Relaxed surfaces of HfNb5 (P-3m1)

Miller indices refer to the conventional cell with roughly a = 4.7 Å, c = 5.9 Å. A slab's termination, or an adsorbate's site, needn't be the most stable one. Unless it was free, the lattice is the bulk crystal's, which may come from another functional.

A (10-12) slab (5 Hf and 25 Nb atoms), relaxed in r2SCAN+rVV10:
30
Lattice="4.6736 0 0 0 9.9957 0 0 0 24.6768" pbc="T T F"
Hf 0 3.514 7.505
Nb 2.337 1.82 7.693
Nb 0 6.861 7.716
Nb 2.337 8.422 7.714
Nb 0 0.237 7.831
Nb 2.337 5.332 7.751
Nb 2.337 3.501 9.868
Nb 0 5.182 9.903
Nb 0 8.501 9.949
Hf 2.337 0.181 9.983
Nb 0 1.928 9.993
Nb 2.337 6.897 10.029
Nb 2.337 5.112 12.189
Nb 0 0.202 12.35
Nb 2.337 1.882 12.338
Nb 0 3.562 12.327
Hf 0 6.88 12.338
Nb 2.337 8.648 12.487
Nb 2.337 6.863 14.648
Nb 0 1.837 14.683
Hf 2.337 3.583 14.694
Nb 0 5.259 14.728
Nb 2.337 0.264 14.809
Nb 0 8.579 14.774
Nb 0 3.528 16.845
Nb 2.337 8.429 16.926
Nb 2.337 1.945 16.984
Nb 2.337 5.338 16.963
Nb 0 6.899 16.96
Hf 0 0.251 17.172

A (11-20) slab (5 Hf and 25 Nb atoms), relaxed in r2SCAN+rVV10:
30
Lattice="5.864 0 0 0 8.0949 0 0 0 24.3471" pbc="T T F"
Hf 0 4.047 7.455
Nb 1.858 1.326 7.645
Nb 4.76 1.303 7.586
Nb 1.104 6.792 7.586
Nb 4.006 6.769 7.645
Nb 2.932 4.047 7.685
Nb 1.031 2.704 9.796
Nb 3.941 2.689 9.82
Nb 1.923 5.405 9.82
Nb 4.833 5.391 9.796
Hf 0 0 9.869
Nb 2.932 0 9.857
Nb 1.87 1.338 12.174
Nb 4.748 1.388 12.174
Hf 0 4.047 12.174
Nb 2.932 4.047 12.174
Nb 1.116 6.707 12.174
Nb 3.994 6.757 12.174
Hf 0 0 14.478
Nb 2.932 0 14.491
Nb 3.941 2.689 14.527
Nb 1.923 5.405 14.527
Nb 1.031 2.704 14.551
Nb 4.833 5.391 14.551
Nb 1.858 1.326 16.702
Nb 2.932 4.047 16.662
Nb 4.006 6.769 16.702
Nb 4.76 1.303 16.761
Nb 1.104 6.792 16.761
Hf 0 4.047 16.892

A (10-10) slab (4 Hf and 20 Nb atoms), relaxed in r2SCAN+rVV10:
24
Lattice="4.6736 0 0 0 5.864 0 0 0 29.8406" pbc="T T F"
Nb 0 1.495 7.614
Nb 0 4.028 7.769
Hf 2.337 0.085 8.818
Nb 2.337 2.983 8.903
Nb 0 2.024 10.221
Nb 0 4.9 10.209
Nb 2.337 1.1 11.558
Nb 2.337 4.007 11.581
Hf 0 0.006 12.89
Nb 0 2.95 12.91
Nb 2.337 4.781 14.232
Nb 2.337 1.907 14.251
Nb 0 1.083 15.608
Nb 0 3.957 15.59
Nb 2.337 2.914 16.93
Hf 2.337 5.858 16.951
Nb 0 1.857 18.259
Nb 0 4.764 18.283
Nb 2.337 0.964 19.632
Nb 2.337 3.84 19.62
Nb 0 2.881 20.938
Hf 0 5.778 21.023
Nb 2.337 1.836 22.071
Nb 2.337 4.369 22.227

A (0001) slab (3 Hf and 15 Nb atoms), relaxed in r2SCAN+rVV10 with the first 8 atoms held:
18
Lattice="4.6736 0 0 -2.3368 4.0474 0 0 0 31.5041" pbc="T T F"
Hf 0 0 12.276
Nb 2.337 1.349 13.364
Nb 0 2.698 14.172
Nb 0 0 15.208
Nb 2.337 1.349 16.244
Nb 0 2.698 17.052
Hf 0 0 18.14
Nb 2.337 1.349 19.228
Nb 2.337 1.349 7.828
Nb 0 2.698 8.497
Nb 0 0 9.276
Nb 2.337 1.349 10.461
Nb 0 2.698 11.249
Nb 0 2.698 20.07
Nb 0 0 21.093
Nb 2.337 1.349 22.107
Nb 0 2.698 22.817
Hf 0 0 23.867

A (10-13) slab (12 Hf and 60 Nb atoms), relaxed in r2SCAN+rVV10:
72
Lattice="4.6736 0 0 0 26.9682 0 0 0 25.5609" pbc="T T F"
Hf 0 26.902 7.755
Nb 2.337 1.857 8.071
Nb 0 15.389 8.162
Nb 2.337 16.931 8.237
Nb 0 3.295 8.269
Nb 2.337 4.885 8.53
Nb 0 18.387 8.454
Nb 0 6.638 8.943
Nb 2.337 20.191 8.916
Nb 0 21.741 8.99
Nb 2.337 8.172 9.089
Hf 2.337 23.449 9.124
Hf 0 9.915 9.196
Nb 2.337 11.646 9.688
Nb 0 25.007 9.758
Nb 2.337 26.623 9.803
Nb 0 13.121 9.862
Nb 2.337 14.767 10.018
Nb 0 1.282 10.186
Nb 0 16.482 10.529
Nb 2.337 2.963 10.556
Nb 0 4.582 10.72
Nb 2.337 18.078 10.707
Hf 0 19.745 10.987
Hf 2.337 6.221 11.084
Nb 0 7.95 11.403
Nb 2.337 21.452 11.361
Nb 2.337 9.495 11.546
Nb 0 22.964 11.584
Nb 0 11.136 11.836
Nb 2.337 24.615 11.891
Nb 2.337 12.798 12.199
Nb 0 26.275 12.266
Nb 0 14.343 12.356
Nb 2.337 0.862 12.468
Hf 2.337 16.001 12.745
Hf 0 2.584 12.816
Nb 0 17.723 13.093
Nb 2.337 4.241 13.204
Nb 2.337 19.277 13.295
Nb 0 5.787 13.362
Nb 2.337 7.449 13.725
Nb 0 20.938 13.67
Nb 0 9.09 14.014
Nb 2.337 22.589 13.977
Nb 2.337 10.634 14.157
Nb 0 24.1 14.2
Hf 0 12.363 14.477
Hf 2.337 25.808 14.574
Nb 2.337 14.002 14.841
Nb 0 0.506 14.854
Nb 2.337 2.103 15.032
Nb 0 15.622 15.005
Nb 2.337 17.303 15.375
Nb 0 3.817 15.543
Nb 2.337 5.464 15.699
Nb 0 18.93 15.758
Nb 2.337 20.546 15.803
Nb 0 6.938 15.873
Hf 2.337 8.669 16.365
Hf 0 22.103 16.437
Nb 0 10.412 16.472
Nb 2.337 11.946 16.618
Nb 2.337 23.812 16.571
Nb 0 25.362 16.645
Nb 0 13.699 17.031
Nb 2.337 0.197 17.107
Nb 0 1.654 17.323
Nb 2.337 15.289 17.292
Nb 2.337 3.195 17.398
Nb 0 16.728 17.49
Hf 2.337 18.65 17.805

A (01-12) slab (5 Hf and 25 Nb atoms), relaxed in r2SCAN+rVV10:
30
Lattice="4.6736 0 0 0 9.9957 0 0 0 25.9861" pbc="T T F"
Nb 2.337 2.053 7.765
Nb 0 6.836 7.767
Hf 0 9.844 8.141
Nb 2.337 4.98 8.359
Nb 0 2.636 8.994
Nb 2.337 7.626 9.006
Nb 2.337 0.41 9.849
Nb 0 5.386 9.946
Nb 0 8.211 10.509
Hf 2.337 3.224 10.596
Nb 0 1.005 11.347
Nb 2.337 6.058 11.378
Nb 2.337 8.741 12.22
Nb 0 3.67 12.367
Nb 2.337 1.558 12.993
Hf 0 6.556 12.993
Nb 0 9.441 13.619
Nb 2.337 4.37 13.766
Nb 0 2.111 14.639
Nb 2.337 7.053 14.609
Hf 2.337 9.887 15.39
Nb 0 4.9 15.477
Nb 0 7.725 16.04
Nb 2.337 2.705 16.137
Nb 0 0.48 16.992
Nb 2.337 5.485 16.98
Nb 2.337 8.131 17.627
Hf 0 3.267 17.845
Nb 2.337 1.062 18.221
Nb 0 6.275 18.219
